Relaxed structures from a DFT study of interstitial Fe at the 90° Shockley partial in Si (Fd-3m)

They can include metastable forms and reference structures, such as a clean host or a free molecule. Learned potentials proposed many of the starting structures, and made any amorphous part.

The defect in the dipole's cell (FeSi576, charge -1, net moment 3 μB), relaxed in r2SCAN:
577
Lattice="18.8602 -18.9094 0.0129 21.0645 18.9094 -0.0214 0 0 15.3992" pbc="T T T"
Si 19.638 -16.15 0.02
Si 21.827 -15.348 0.02
Si 15.068 -12.995 0.014
Si 21.736 -12.991 0.014
Si 17.289 -12.202 0.017
Si 23.921 -12.162 0.013
Si 10.552 -9.859 0.017
Si 17.258 -9.838 0.013
Si 23.894 -9.82 0.008
Si 19.482 -9.054 0.011
Si 19.512 -6.695 0.011
Si 26.119 -6.7 0
Si 8.261 -5.882 0.011
Si 15.067 -5.896 0.006
Si 21.738 -5.904 0.007
Si 28.332 -5.937 0.021
Si 28.374 -3.595 0.028
Si 15.169 -3.532 0.005
Si 21.844 -3.547 0.007
Si 3.677 -2.757 0.021
Si 17.439 -2.757 0.004
Si 24.077 -2.755 -0.002
Si 17.748 -0.41 0.013
Si 1.078 0.397 0.032
Fe 29.483 1.144 0.037
Si 20.274 2.746 0.005
Si 34.013 2.711 0.015
Si 7.342 2.791 0.002
Si 13.752 2.892 0.017
Si 22.523 3.544 0.004
Si 15.962 3.602 0.007
Si 36.222 3.551 0.003
Si 16.021 5.938 0.009
Si 22.627 5.902 0.003
Si 29.37 5.867 0.022
Si 18.232 6.709 0.003
Si 24.87 6.678 0.006
Si 31.622 6.652 0.001
Si 24.898 9.045 0.003
Si 11.642 9.063 -0.009
Si 18.249 9.056 0.006
Si 13.848 9.826 0.025
Si 20.457 9.849 -0.001
Si 27.131 9.831 0.014
Si 20.42 12.205 -0.002
Si 27.105 12.207 0.002
Si 16.014 12.944 -0.007
Si 22.629 12.995 -0.004
Si 22.533 15.354 -0.005
Si 18.094 16.135 -0.007
Si 3.345 -0.397 0.083
Si 7.631 0.428 0.073
Si 29.356 3.484 0.061
Si 13.821 12.16 0.058
Si 30.584 -2.865 0.159
Si 13.355 0.609 0.263
Si 31.099 -0.641 0.716
Si 11.141 0.615 1.255
Si 33.316 -0.583 1.68
Si 11.721 -3.425 1.806
Si 10.583 2.867 1.76
Si 16.32 -16.145 1.943
Si 18.521 -15.345 1.945
Si 18.42 -12.989 1.94
Si 25.024 -12.959 1.923
Si 13.902 -12.246 1.94
Si 20.627 -12.199 1.938
Si 13.895 -9.857 1.931
Si 20.592 -9.843 1.934
Si 27.184 -9.819 1.907
Si 16.132 -9.059 1.94
Si 29.403 -9.094 1.927
Si 9.432 -9.039 1.944
Si 22.8 -9.043 1.934
Si 29.396 -6.773 1.934
Si 16.165 -6.685 1.941
Si 22.826 -6.694 1.932
Si 9.436 -6.636 1.931
Si 18.41 -5.906 1.937
Si 25.04 -5.912 1.925
Si 11.686 -5.824 1.87
Si 25.127 -3.561 1.925
Si 18.517 -3.544 1.939
Si 33.732 -2.879 1.932
Si 20.765 -2.75 1.928
Si 14.057 -2.702 1.908
Si 21.058 -0.4 1.907
Si 27.625 -0.448 1.891
Si 23.33 0.39 1.856
Si 37.702 0.404 1.918
Si 23.633 2.737 1.917
Si 4.075 2.761 1.935
Si 16.978 2.752 1.936
Si 32.759 3.404 1.936
Si 19.204 3.545 1.932
Si 25.925 3.487 1.917
Si 6.228 3.608 1.906
Si 12.718 3.728 1.921
Si 32.733 5.811 1.925
Si 19.305 5.9 1.929
Si 25.996 5.864 1.919
Si 12.738 6.036 1.931
Si 14.954 6.737 1.934
Si 21.529 6.697 1.927
Si 8.342 6.768 1.862
Si 28.268 9.033 1.938
Si 14.954 9.066 1.946
Si 21.559 9.057 1.927
Si 17.153 9.848 1.93
Si 23.783 9.846 1.925
Si 17.113 12.192 1.93
Si 23.755 12.211 1.924
Si 19.305 12.99 1.924
Si 25.979 13.01 1.927
Si 19.204 15.341 1.918
Si 21.391 16.144 1.918
Si 21.075 18.503 1.929
Si 31.589 -6.009 2.023
Si 4.832 -3.533 1.95
Si 27.344 -2.797 1.951
Si 7.057 -2.705 1.957
Si 14.537 -0.376 2.008
Si 4.477 0.414 2.003
Si 16.755 0.399 1.96
Si 30.451 2.637 2.016
Si 28.251 6.635 1.966
Si 31.563 -3.684 2.095
Si 6.791 -0.339 2.108
Si 29.828 0.314 2.37
Si 11.24 -0.342 3.463
Si 34.25 0.343 3.693
Si 9.472 3.683 3.695
Si 26.086 -9.069 3.839
Si 12.775 -9.031 3.847
Si 12.791 -6.632 3.825
Si 21.841 -3.55 3.85
Si 24.067 -2.758 3.846
Si 10.661 -2.648 3.754
Si 24.299 -0.406 3.819
Si 36.561 -0.414 3.791
Si 1.098 0.404 3.85
Si 26.516 0.37 3.773
Si 33.995 2.709 3.838
Si 13.694 2.781 3.827
Si 22.532 3.54 3.841
Si 36.215 3.534 3.843
Si 22.636 5.903 3.846
Si 9.451 6.008 3.764
Si 24.881 6.683 3.841
Si 24.914 9.059 3.844
Si 20.411 12.195 3.849
Si 27.147 12.255 3.847
Si 22.619 12.986 3.847
Si 22.515 15.343 3.842
Si 18.1 16.148 3.841
Si 19.645 -16.146 3.871
Si 21.831 -15.342 3.872
Si 15.065 -13.009 3.861
Si 21.732 -12.992 3.863
Si 17.287 -12.213 3.863
Si 23.925 -12.194 3.858
Si 10.548 -9.871 3.863
Si 23.886 -9.851 3.856
Si 17.259 -9.849 3.86
Si 19.483 -9.061 3.859
Si 19.515 -6.701 3.857
Si 26.086 -6.741 3.85
Si 28.301 -6.036 3.855
Si 15.051 -5.871 3.864
Si 21.738 -5.904 3.855
Si 8.322 -5.802 3.865
Si 28.317 -3.728 3.865
Si 34.806 -3.604 3.88
Si 15.127 -3.496 3.869
Si 8.311 -3.387 3.855
Si 3.652 -2.765 3.865
Si 17.419 -2.745 3.865
Si 3.331 -0.405 3.873
Si 17.732 -0.398 3.919
Si 13.438 0.423 3.9
Si 20.002 0.395 3.866
Si 20.284 2.746 3.852
Si 26.998 2.693 3.872
Si 7.297 2.893 3.857
Si 15.912 3.551 3.856
Si 29.365 5.805 3.906
Si 15.999 5.903 3.858
Si 31.609 6.635 3.854
Si 18.214 6.687 3.852
Si 11.645 6.772 3.852
Si 18.239 9.038 3.851
Si 11.637 9.092 3.859
Si 13.856 9.815 3.879
Si 20.447 9.839 3.851
Si 27.151 9.863 3.854
Si 13.837 12.138 3.911
Si 16.014 12.961 3.863
Si 30.449 -2.859 4.025
Si 29.336 3.398 3.951
Si 7.704 0.602 4.125
Si 29.878 -0.618 4.582
Si 9.91 0.606 5.124
Si 27.67 -0.614 5.543
Si 10.45 2.851 5.628
Si 11.712 -3.434 5.739
Si 33.409 -0.429 5.724
Si 37.691 0.396 5.713
Si 8.357 6.748 5.715
Si 21.097 18.51 5.748
Si 16.301 -16.154 5.793
Si 18.508 -15.357 5.797
Si 18.411 -12.998 5.792
Si 25.022 -12.945 5.797
Si 13.937 -12.207 5.785
Si 20.62 -12.208 5.79
Si 20.583 -9.853 5.787
Si 13.911 -9.832 5.771
Si 27.191 -9.828 5.76
Si 22.79 -9.06 5.78
Si 29.397 -9.065 5.794
Si 9.43 -9.046 5.789
Si 16.145 -9.05 5.782
Si 16.176 -6.684 5.778
Si 22.808 -6.714 5.782
Si 29.391 -6.742 5.802
Si 9.434 -6.645 5.786
Si 31.595 -6 5.842
Si 18.418 -5.908 5.781
Si 25.018 -5.944 5.776
Si 11.68 -5.831 5.763
Si 18.527 -3.55 5.778
Si 25.074 -3.609 5.779
Si 4.816 -3.549 5.781
Si 27.281 -2.898 5.771
Si 20.774 -2.752 5.777
Si 33.694 -2.792 5.788
Si 7.026 -2.708 5.772
Si 14.019 -2.696 5.818
Si 21.065 -0.404 5.786
Si 4.315 0.408 5.825
Si 16.598 0.405 5.843
Si 23.299 0.405 5.764
Si 16.965 2.746 5.783
Si 4.079 2.772 5.785
Si 23.609 2.752 5.775
Si 19.2 3.538 5.774
Si 25.881 3.528 5.773
Si 32.855 3.508 5.789
Si 6.236 3.63 5.801
Si 12.665 3.581 5.754
Si 12.707 5.927 5.762
Si 19.302 5.897 5.776
Si 25.98 5.893 5.775
Si 32.781 5.881 5.776
Si 14.921 6.692 5.784
Si 21.529 6.688 5.771
Si 28.235 6.66 5.799
Si 14.938 9.032 5.799
Si 21.558 9.049 5.773
Si 28.262 9.047 5.782
Si 17.145 9.817 5.776
Si 23.783 9.835 5.771
Si 17.117 12.16 5.773
Si 23.75 12.2 5.769
Si 19.303 12.988 5.773
Si 25.971 12.996 5.77
Si 19.209 15.345 5.768
Si 21.398 16.147 5.769
Si 31.567 -3.675 5.894
Si 6.526 -0.373 5.886
Si 14.275 -0.336 5.945
Si 30.631 2.677 5.881
Si 31.229 0.373 6.189
Si 9.816 -0.372 7.311
Si 26.745 0.339 7.543
Si 10.41 -2.681 7.597
Si 24.434 -0.408 7.639
Si 34.506 0.37 7.618
Si 9.468 3.675 7.588
Si 9.443 5.998 7.641
Si 19.64 -16.15 7.723
Si 21.828 -15.348 7.722
Si 15.068 -12.997 7.716
Si 21.736 -12.991 7.715
Si 17.289 -12.203 7.718
Si 23.921 -12.161 7.713
Si 10.548 -9.864 7.717
Si 17.257 -9.838 7.713
Si 23.895 -9.82 7.708
Si 12.782 -9.052 7.698
Si 19.482 -9.053 7.712
Si 26.102 -9.038 7.685
Si 12.813 -6.668 7.675
Si 19.512 -6.694 7.711
Si 26.12 -6.698 7.7
Si 8.26 -5.882 7.71
Si 15.067 -5.897 7.705
Si 21.738 -5.902 7.708
Si 28.333 -5.931 7.723
Si 28.374 -3.586 7.73
Si 34.801 -3.632 7.687
Si 8.186 -3.508 7.699
Si 15.168 -3.532 7.705
Si 21.841 -3.544 7.708
Si 3.676 -2.756 7.721
Si 17.439 -2.757 7.704
Si 24.073 -2.751 7.7
Si 17.746 -0.409 7.712
Si 36.716 -0.41 7.67
Si 1.074 0.396 7.737
Si 19.982 0.398 7.693
Si 20.27 2.747 7.704
Si 27.022 2.697 7.664
Si 34.009 2.707 7.719
Si 7.342 2.791 7.702
Si 13.753 2.892 7.716
Si 29.329 3.437 7.737
Si 22.518 3.545 7.701
Si 36.22 3.548 7.708
Si 15.964 3.601 7.707
Si 29.361 5.833 7.716
Si 16.022 5.937 7.709
Si 22.625 5.903 7.701
Si 31.607 6.645 7.699
Si 11.648 6.739 7.683
Si 18.232 6.709 7.703
Si 24.867 6.68 7.702
Si 24.896 9.047 7.701
Si 11.642 9.062 7.69
Si 18.249 9.056 7.705
Si 13.849 9.822 7.723
Si 20.458 9.849 7.699
Si 27.13 9.831 7.708
Si 20.419 12.205 7.698
Si 27.104 12.207 7.699
Si 16.017 12.942 7.69
Si 22.629 12.995 7.696
Si 22.532 15.354 7.695
Si 18.098 16.135 7.692
Si 3.342 -0.398 7.784
Si 7.631 0.428 7.773
Si 13.823 12.155 7.754
Si 30.588 -2.855 7.855
Si 13.357 0.609 7.962
Si 31.134 -0.612 8.36
Si 11.142 0.615 8.954
Si 33.327 -0.605 9.381
Si 11.721 -3.425 9.506
Si 10.584 2.866 9.459
Si 16.317 -16.147 9.647
Si 18.519 -15.346 9.647
Si 18.419 -12.99 9.64
Si 25.024 -12.959 9.623
Si 13.892 -12.255 9.639
Si 20.627 -12.199 9.638
Si 13.889 -9.863 9.631
Si 20.592 -9.843 9.634
Si 27.184 -9.82 9.606
Si 16.128 -9.063 9.64
Si 29.402 -9.096 9.626
Si 9.43 -9.039 9.643
Si 22.8 -9.042 9.634
Si 29.394 -6.775 9.633
Si 16.162 -6.688 9.641
Si 22.826 -6.692 9.632
Si 9.435 -6.636 9.63
Si 18.407 -5.908 9.638
Si 25.041 -5.908 9.625
Si 11.686 -5.824 9.569
Si 25.128 -3.556 9.626
Si 4.832 -3.534 9.649
Si 18.514 -3.546 9.641
Si 33.742 -2.896 9.632
Si 20.761 -2.751 9.631
Si 14.057 -2.702 9.609
Si 21.046 -0.401 9.614
Si 27.592 -0.425 9.577
Si 23.311 0.394 9.565
Si 37.691 0.4 9.628
Si 23.623 2.742 9.616
Si 4.077 2.761 9.636
Si 16.979 2.753 9.637
Si 32.725 3.386 9.635
Si 19.206 3.544 9.633
Si 25.91 3.498 9.609
Si 6.228 3.608 9.606
Si 12.719 3.728 9.621
Si 32.717 5.802 9.622
Si 19.305 5.9 9.629
Si 25.991 5.873 9.618
Si 12.739 6.035 9.63
Si 14.955 6.736 9.634
Si 21.529 6.697 9.627
Si 8.342 6.767 9.562
Si 28.266 9.036 9.633
Si 14.954 9.064 9.645
Si 21.559 9.057 9.627
Si 17.153 9.848 9.63
Si 23.784 9.845 9.626
Si 17.113 12.192 9.63
Si 23.755 12.21 9.624
Si 19.305 12.989 9.625
Si 25.979 13.009 9.625
Si 19.203 15.34 9.619
Si 21.39 16.143 9.619
Si 21.068 18.502 9.634
Si 31.59 -6.018 9.717
Si 27.344 -2.783 9.655
Si 7.057 -2.706 9.657
Si 14.538 -0.376 9.709
Si 4.477 0.414 9.703
Si 16.757 0.399 9.662
Si 30.374 2.654 9.724
Si 28.247 6.641 9.651
Si 31.571 -3.696 9.781
Si 6.791 -0.339 9.808
Si 29.787 0.349 9.984
Si 11.24 -0.342 11.163
Si 34.215 0.331 11.413
Si 9.472 3.682 11.394
Si 26.086 -9.069 11.538
Si 12.773 -9.03 11.547
Si 26.086 -6.74 11.549
Si 12.791 -6.632 11.525
Si 24.066 -2.757 11.547
Si 10.661 -2.648 11.454
Si 24.294 -0.404 11.522
Si 36.54 -0.418 11.501
Si 26.508 0.378 11.476
Si 33.972 2.701 11.538
Si 13.694 2.781 11.527
Si 22.534 3.541 11.547
Si 36.199 3.529 11.539
Si 22.636 5.903 11.548
Si 9.452 6.007 11.464
Si 24.882 6.683 11.545
Si 24.914 9.059 11.547
Si 20.411 12.194 11.55
Si 27.147 12.255 11.546
Si 22.619 12.985 11.547
Si 22.515 15.342 11.543
Si 18.097 16.146 11.544
Si 19.645 -16.146 11.571
Si 21.831 -15.343 11.571
Si 15.058 -13.014 11.56
Si 21.733 -12.992 11.563
Si 17.282 -12.216 11.562
Si 23.925 -12.194 11.557
Si 10.547 -9.87 11.563
Si 17.257 -9.851 11.56
Si 23.887 -9.851 11.555
Si 19.482 -9.062 11.558
Si 19.514 -6.703 11.557
Si 28.3 -6.036 11.554
Si 15.051 -5.871 11.564
Si 21.737 -5.905 11.555
Si 8.323 -5.802 11.564
Si 28.323 -3.726 11.561
Si 21.841 -3.55 11.552
Si 34.805 -3.608 11.588
Si 15.127 -3.496 11.57
Si 8.312 -3.387 11.555
Si 3.652 -2.766 11.565
Si 17.418 -2.744 11.567
Si 3.331 -0.406 11.573
Si 17.731 -0.397 11.623
Si 1.097 0.404 11.55
Si 13.439 0.424 11.6
Si 20.001 0.395 11.575
Si 20.285 2.746 11.556
Si 26.982 2.704 11.565
Si 7.298 2.892 11.557
Si 15.912 3.551 11.557
Si 29.353 5.836 11.601
Si 15.999 5.904 11.559
Si 31.605 6.637 11.554
Si 18.215 6.687 11.553
Si 11.645 6.771 11.551
Si 18.239 9.038 11.551
Si 11.637 9.091 11.558
Si 13.856 9.814 11.578
Si 20.447 9.838 11.552
Si 27.151 9.864 11.553
Si 13.836 12.136 11.61
Si 16.013 12.958 11.566
Si 30.464 -2.878 11.71
Si 29.301 3.446 11.661
Si 7.705 0.602 11.824
Si 29.915 -0.62 12.164
Si 9.911 0.606 12.824
Si 27.724 -0.604 13.204
Si 10.45 2.851 13.327
Si 11.712 -3.434 13.439
Si 37.686 0.394 13.412
Si 8.357 6.747 13.414
Si 21.094 18.509 13.447
Si 16.296 -16.155 13.487
Si 18.505 -15.357 13.493
Si 18.41 -12.998 13.49
Si 25.022 -12.945 13.496
Si 13.931 -12.212 13.483
Si 20.619 -12.208 13.489
Si 20.584 -9.852 13.486
Si 13.909 -9.835 13.47
Si 27.191 -9.829 13.459
Si 16.143 -9.052 13.482
Si 22.792 -9.058 13.479
Si 29.397 -9.066 13.493
Si 9.431 -9.044 13.489
Si 16.175 -6.685 13.478
Si 22.812 -6.711 13.481
Si 29.391 -6.744 13.5
Si 9.435 -6.644 13.486
Si 31.595 -6.001 13.541
Si 18.418 -5.908 13.481
Si 25.023 -5.938 13.474
Si 11.681 -5.83 13.463
Si 4.817 -3.55 13.481
Si 18.528 -3.551 13.479
Si 25.086 -3.602 13.476
Si 27.297 -2.886 13.469
Si 20.775 -2.752 13.479
Si 33.69 -2.788 13.494
Si 7.027 -2.708 13.471
Si 14.019 -2.696 13.518
Si 21.074 -0.405 13.493
Si 33.366 -0.427 13.462
Si 4.317 0.407 13.523
Si 16.597 0.406 13.545
Si 23.311 0.403 13.473
Si 16.966 2.747 13.484
Si 4.079 2.772 13.484
Si 23.616 2.75 13.481
Si 19.201 3.539 13.477
Si 25.89 3.522 13.48
Si 32.832 3.491 13.493
Si 6.237 3.63 13.501
Si 12.665 3.582 13.454
Si 12.707 5.927 13.462
Si 19.303 5.897 13.477
Si 25.982 5.89 13.481
Si 32.775 5.87 13.474
Si 14.92 6.693 13.484
Si 21.53 6.689 13.473
Si 28.23 6.673 13.5
Si 14.937 9.034 13.5
Si 21.558 9.049 13.474
Si 28.261 9.056 13.485
Si 17.144 9.817 13.478
Si 23.784 9.834 13.473
Si 17.116 12.16 13.476
Si 23.751 12.199 13.469
Si 19.302 12.988 13.473
Si 25.972 12.995 13.47
Si 19.208 15.345 13.47
Si 21.397 16.146 13.469
Si 31.566 -3.678 13.594
Si 6.527 -0.373 13.584
Si 14.274 -0.336 13.646
Si 30.592 2.686 13.551
Si 31.145 0.383 13.851
Si 9.816 -0.372 15.01
Si 26.824 0.343 15.236
Si 10.41 -2.68 15.296
Si 24.469 -0.42 15.333
Si 34.501 0.377 15.323
Si 9.468 3.675 15.287
Si 9.443 5.998 15.341
Si 12.785 -9.049 15.398
Si 26.102 -9.039 15.384
Si 12.814 -6.666 15.375
Si 34.795 -3.629 15.392
Si 8.186 -3.508 15.399
Si 36.711 -0.41 15.369
Si 19.984 0.399 15.393
Si 27.045 2.696 15.373
Si 11.648 6.74 15.382
